Relaxed structures: R-3m KPrS2(0001) on P42/n Ag4SiO4(101)

4 cells of KPrS2(0001) on 1 of Ag4SiO4(101), with [10-10] along [010]; the film is strained by +4.0% and +1.5% in the plane and −2.5% along its normal. The learned potential PET-MAD placed the film on the substrate, for up to three pairs of terminations. DFT then relaxed up to 6 Å on each side of the interface, with the rest of the substrate held and the rest of the film rigid, and the same atoms of each slab alone.

The interface (48 Ag, 12 K, 48 O, 12 Pr, 24 S and 12 Si atoms), relaxed in r2SCAN+rVV10:
156
Lattice="7.3961 0 0 0 8.7504 0 0 0 57.6" pbc="T T F"
O 0.759 3.264 6.562
Ag 1.616 1.443 6.746
Ag 5.052 5.008 6.796
O 2.464 8.317 6.916
O 4.976 0.315 7.417
Ag 4.138 2.467 7.508
Ag 0.98 6.978 7.497
O 7.091 5.389 7.823
Si 0.152 3.791 7.948
Si 3.741 8.165 7.95
O 4.182 6.602 8.085
O 6.176 2.993 8.381
Ag 2.92 4.978 8.65
Ag 6.529 0.443 8.829
O 1.25 3.72 9.176
O 3.211 8.69 9.435
Ag 2.342 1.916 9.545
Ag 6.147 6.161 9.65
Ag 5.088 3.384 10.191
O 0.452 0.692 10.478
Ag 1.316 7.492 10.589
O 2.425 5.73 10.937
Ag 4.534 0.236 11.053
O 4.966 6.502 11.412
Ag 0.804 4.439 11.477
O 6.903 2.802 11.837
Si 0 1.245 11.949
Si 3.698 5.62 11.949
O 4.191 4.064 12.062
O 6.14 0.334 12.469
Ag 2.895 2.44 12.474
Ag 6.593 6.607 12.804
O 1.256 1.167 12.996
Ag 2.408 8.172 13.332
O 3.205 6.187 13.404
Ag 6.106 3.588 13.662
Ag 4.989 0.779 14.19
O 0.493 6.93 14.447
Ag 1.29 4.945 14.52
O 2.442 3.2 14.855
Ag 4.501 6.51 15.047
Ag 0.803 1.926 15.377
O 4.954 4.033 15.382
O 6.903 0.303 15.79
Si 3.698 3.121 15.902
Si 0 7.497 15.902
O 4.191 1.565 16.014
O 6.14 6.585 16.422
Ag 2.895 8.692 16.426
Ag 6.593 4.108 16.757
O 1.256 7.418 16.948
Ag 2.408 5.673 17.284
O 3.205 3.688 17.356
Ag 6.106 1.089 17.614
Ag 4.989 7.03 18.142
O 0.493 4.431 18.4
Ag 1.29 2.446 18.472
O 2.442 0.701 18.808
Ag 4.501 4.011 19
O 4.954 1.534 19.334
Ag 0.803 8.178 19.33
O 6.903 6.555 19.742
Si 3.698 0.623 19.854
Si 0 4.998 19.854
O 4.191 7.816 19.966
O 6.14 4.086 20.374
Ag 2.895 6.193 20.379
Ag 6.593 1.609 20.709
O 1.256 4.919 20.901
Ag 2.408 3.174 21.236
O 3.205 1.189 21.309
Ag 6.106 7.341 21.567
Ag 4.989 4.531 22.095
O 0.493 1.933 22.352
Ag 1.29 8.698 22.425
O 2.442 6.953 22.76
Ag 4.501 1.512 22.952
Ag 0.803 5.679 23.282
O 4.954 7.786 23.287
O 6.903 4.056 23.695
Si 0 2.499 23.807
Si 3.698 6.874 23.807
O 4.191 5.317 23.919
O 6.131 1.61 24.346
Ag 2.905 3.661 24.277
Ag 6.616 7.847 24.614
O 1.273 2.383 24.82
Ag 2.441 0.656 25.182
O 3.28 7.433 25.287
Ag 5.922 4.727 25.549
Ag 5.071 1.917 26.18
O 0.545 8.045 26.227
Ag 1.511 6.153 26.285
O 2.431 4.295 26.639
Ag 4.699 7.649 26.863
Ag 0.815 2.973 27.168
O 4.867 5.125 27.434
O 6.992 1.364 27.704
Si 0.095 8.567 27.737
Si 3.568 4.214 27.829
O 4.075 2.65 27.962
Ag 7.049 5.359 28.055
Ag 2.771 1.069 28.277
O 6.263 7.652 28.319
O 1.415 8.334 28.677
O 2.948 4.74 29.229
Ag 1.529 6.446 29.844
K 5.647 1.737 29.907
K 4.974 6.274 30.085
Ag 1.899 3.358 30.554
S 0.611 1.909 31.994
S 0.518 6.189 32.038
S 4.293 3.998 32.132
S 4.263 8.436 32.086
Pr 3.073 1.838 33.534
Pr 3.048 6.223 33.533
Pr 6.748 8.416 33.498
Pr 6.752 4.024 33.556
S 5.566 1.828 35.039
S 5.548 6.255 35.015
S 1.815 8.402 35.026
S 1.836 4.046 35.053
K 0.621 1.85 37.097
K 4.319 4.038 37.097
K 0.621 6.226 37.097
K 4.319 8.413 37.097
S 3.078 1.851 39.165
S 6.776 4.038 39.165
S 3.078 6.226 39.165
S 6.776 8.414 39.165
Pr 5.551 1.85 40.656
Pr 1.853 4.037 40.656
Pr 5.551 6.225 40.656
Pr 1.853 8.413 40.656
S 0.629 1.85 42.149
S 4.327 4.037 42.149
S 0.629 6.225 42.149
S 4.327 8.413 42.149
K 3.086 1.85 44.216
K 6.784 4.038 44.216
K 3.086 6.226 44.216
K 6.784 8.413 44.216
S 5.591 1.852 46.252
S 1.83 4.038 46.259
S 5.591 6.227 46.252
S 1.83 8.413 46.259
Pr 4.318 4.036 47.729
Pr 4.318 8.411 47.729
Pr 0.664 1.847 47.819
Pr 0.664 6.222 47.819
S 3.146 1.852 49.248
S 3.146 6.227 49.248
S 6.773 4.037 49.326
S 6.773 8.412 49.326
K 5.569 1.846 51.046
K 5.569 6.222 51.046

The strained slab of R-3m KPrS2(0001) alone (12 K, 12 Pr and 24 S atoms), relaxed in r2SCAN+rVV10:
48
Lattice="7.3961 0 0 0 8.7504 0 0 0 34.56" pbc="T T F"
K 5.549 1.851 6.91
K 5.548 6.226 6.911
S 4.33 4.039 8.612
S 4.33 8.414 8.612
S 0.556 1.852 8.7
S 0.556 6.227 8.7
Pr 3.04 1.851 10.108
Pr 3.039 6.226 10.109
Pr 6.79 4.038 10.197
Pr 6.79 8.414 10.197
S 1.881 4.039 11.641
S 1.881 8.414 11.641
S 5.511 1.852 11.661
S 5.511 6.227 11.661
K 0.625 1.852 13.721
K 4.323 4.04 13.721
K 0.625 6.227 13.721
K 4.323 8.415 13.721
S 3.082 1.852 15.789
S 6.78 4.04 15.789
S 3.082 6.228 15.789
S 6.78 8.415 15.789
Pr 5.555 1.851 17.28
Pr 1.857 4.039 17.28
Pr 5.555 6.226 17.28
Pr 1.857 8.414 17.28
S 0.633 1.851 18.773
S 4.331 4.039 18.773
S 0.633 6.227 18.773
S 4.331 8.414 18.773
K 3.09 1.852 20.84
K 6.788 4.04 20.84
K 3.09 6.227 20.84
K 6.788 8.415 20.84
S 5.595 1.853 22.877
S 1.834 4.039 22.883
S 5.595 6.228 22.877
S 1.834 8.415 22.883
Pr 0.668 1.849 24.443
Pr 4.322 4.037 24.353
Pr 0.668 6.224 24.443
Pr 4.322 8.412 24.353
S 3.149 1.853 25.872
S 3.149 6.228 25.872
S 6.777 4.038 25.95
S 6.777 8.413 25.95
K 5.573 1.848 27.67
K 5.573 6.223 27.67

The interface (48 Ag, 12 K, 48 O, 12 Pr, 24 S and 12 Si atoms), relaxed in r2SCAN+rVV10:
156
Lattice="7.3961 0 0 0 8.7504 0 0 0 60.48" pbc="T T F"
Ag 6.712 8.604 7.774
O 0.667 3.166 7.925
Ag 1.577 1.387 8.11
O 2.452 8.267 8.269
O 4.871 0.406 8.785
Ag 1.083 6.804 8.759
Ag 4.123 2.648 8.94
O 7.098 5.382 9.182
Si 0.122 3.794 9.307
Si 3.706 8.124 9.344
O 4.222 6.611 9.431
O 6.191 2.985 9.837
Ag 2.97 5.006 9.984
Ag 6.347 0.577 10.403
O 1.305 3.734 10.482
O 3.192 8.706 10.805
Ag 2.32 1.918 10.89
Ag 6.059 6.109 10.951
Ag 5.09 3.403 11.612
O 0.46 0.684 11.892
Ag 1.295 7.472 12.003
O 2.426 5.729 12.34
Ag 4.45 0.204 12.521
Ag 0.807 4.42 12.815
O 4.973 6.487 12.797
O 6.903 2.802 13.242
Si 0 1.245 13.354
Si 3.698 5.62 13.354
O 4.191 4.064 13.466
O 6.14 0.334 13.874
Ag 2.895 2.44 13.879
Ag 6.593 6.607 14.209
O 1.256 1.167 14.401
Ag 2.408 8.172 14.737
O 3.205 6.187 14.809
Ag 6.106 3.588 15.067
Ag 4.989 0.779 15.595
Ag 1.29 4.945 15.925
O 0.493 6.93 15.852
O 2.442 3.2 16.26
Ag 4.501 6.51 16.452
Ag 0.803 1.926 16.782
O 4.954 4.033 16.787
O 6.903 0.303 17.195
Si 3.698 3.121 17.307
Si 0 7.497 17.307
O 4.191 1.565 17.419
O 6.14 6.585 17.827
Ag 2.895 8.692 17.831
Ag 6.593 4.108 18.162
O 1.256 7.418 18.353
Ag 2.408 5.673 18.689
O 3.205 3.688 18.761
Ag 6.106 1.089 19.019
Ag 4.989 7.03 19.547
O 0.493 4.431 19.805
Ag 1.29 2.446 19.877
O 2.442 0.701 20.213
Ag 4.501 4.011 20.405
O 4.954 1.534 20.739
Ag 0.803 8.178 20.735
O 6.903 6.555 21.147
Si 3.698 0.623 21.259
Si 0 4.998 21.259
O 4.191 7.816 21.371
O 6.14 4.086 21.779
Ag 2.895 6.193 21.784
Ag 6.593 1.609 22.114
O 1.256 4.919 22.306
Ag 2.408 3.174 22.641
O 3.205 1.189 22.714
Ag 6.106 7.341 22.971
Ag 4.989 4.531 23.5
O 0.493 1.933 23.757
Ag 1.29 8.698 23.83
O 2.442 6.953 24.165
Ag 4.501 1.512 24.357
Ag 0.803 5.679 24.687
O 4.954 7.786 24.692
O 6.903 4.056 25.1
Si 0 2.499 25.212
Si 3.698 6.874 25.212
O 4.191 5.317 25.324
O 6.135 1.603 25.746
Ag 2.933 3.628 25.659
Ag 6.517 7.874 26.123
O 1.272 2.37 26.224
Ag 2.414 0.636 26.58
O 3.26 7.435 26.691
Ag 5.985 4.838 26.944
Ag 5.118 2.036 27.548
Ag 1.321 6.209 27.558
O 0.354 8.167 27.783
O 2.471 4.417 27.904
Ag 0.751 3.224 28.433
Ag 4.559 7.718 28.446
O 4.855 5.285 28.758
Si 3.578 4.32 29.143
Si 7.388 0.082 29.245
O 7.006 1.641 29.223
O 4.126 2.778 29.249
Ag 2.899 1.184 29.624
Ag 6.923 5.635 29.58
O 6.195 7.938 29.986
O 1.384 8.609 30.131
Ag 2.288 6.696 30.229
O 2.838 4.751 30.517
Ag 4.574 8.037 31.583
K 0.777 3.121 31.678
K 0.4 7.66 32.243
S 3.205 7.679 33.554
S 6.812 5.346 33.73
S 6.796 1.098 33.815
S 3.091 3.19 33.793
Pr 1.91 1.108 35.246
Pr 5.543 3.233 35.176
Pr 1.906 5.331 35.176
Pr 5.595 7.603 35.252
S 4.374 1.008 36.748
S 0.674 3.251 36.735
S 4.358 5.448 36.713
S 0.715 7.578 36.654
K 6.854 1.04 38.774
K 3.156 3.228 38.774
K 6.854 5.416 38.774
K 3.156 7.603 38.774
S 1.915 1.041 40.842
S 5.613 3.228 40.842
S 1.915 5.416 40.842
S 5.613 7.604 40.842
Pr 4.388 1.04 42.333
Pr 0.69 3.227 42.333
Pr 4.388 5.415 42.333
Pr 0.69 7.603 42.333
S 6.862 1.04 43.826
S 3.164 3.227 43.826
S 6.862 5.415 43.826
S 3.164 7.603 43.826
K 1.923 1.04 45.893
K 5.621 3.228 45.893
K 1.923 5.416 45.893
K 5.621 7.603 45.893
S 4.365 1.04 47.937
S 0.73 3.229 47.93
S 4.365 5.415 47.937
S 0.73 7.605 47.93
Pr 6.853 1.038 49.406
Pr 6.853 5.413 49.406
Pr 3.199 3.225 49.496
Pr 3.199 7.6 49.496
S 5.68 3.229 50.925
S 5.68 7.604 50.925
S 1.912 1.039 51.003
S 1.912 5.414 51.003
K 0.708 3.224 52.723
K 0.708 7.599 52.723
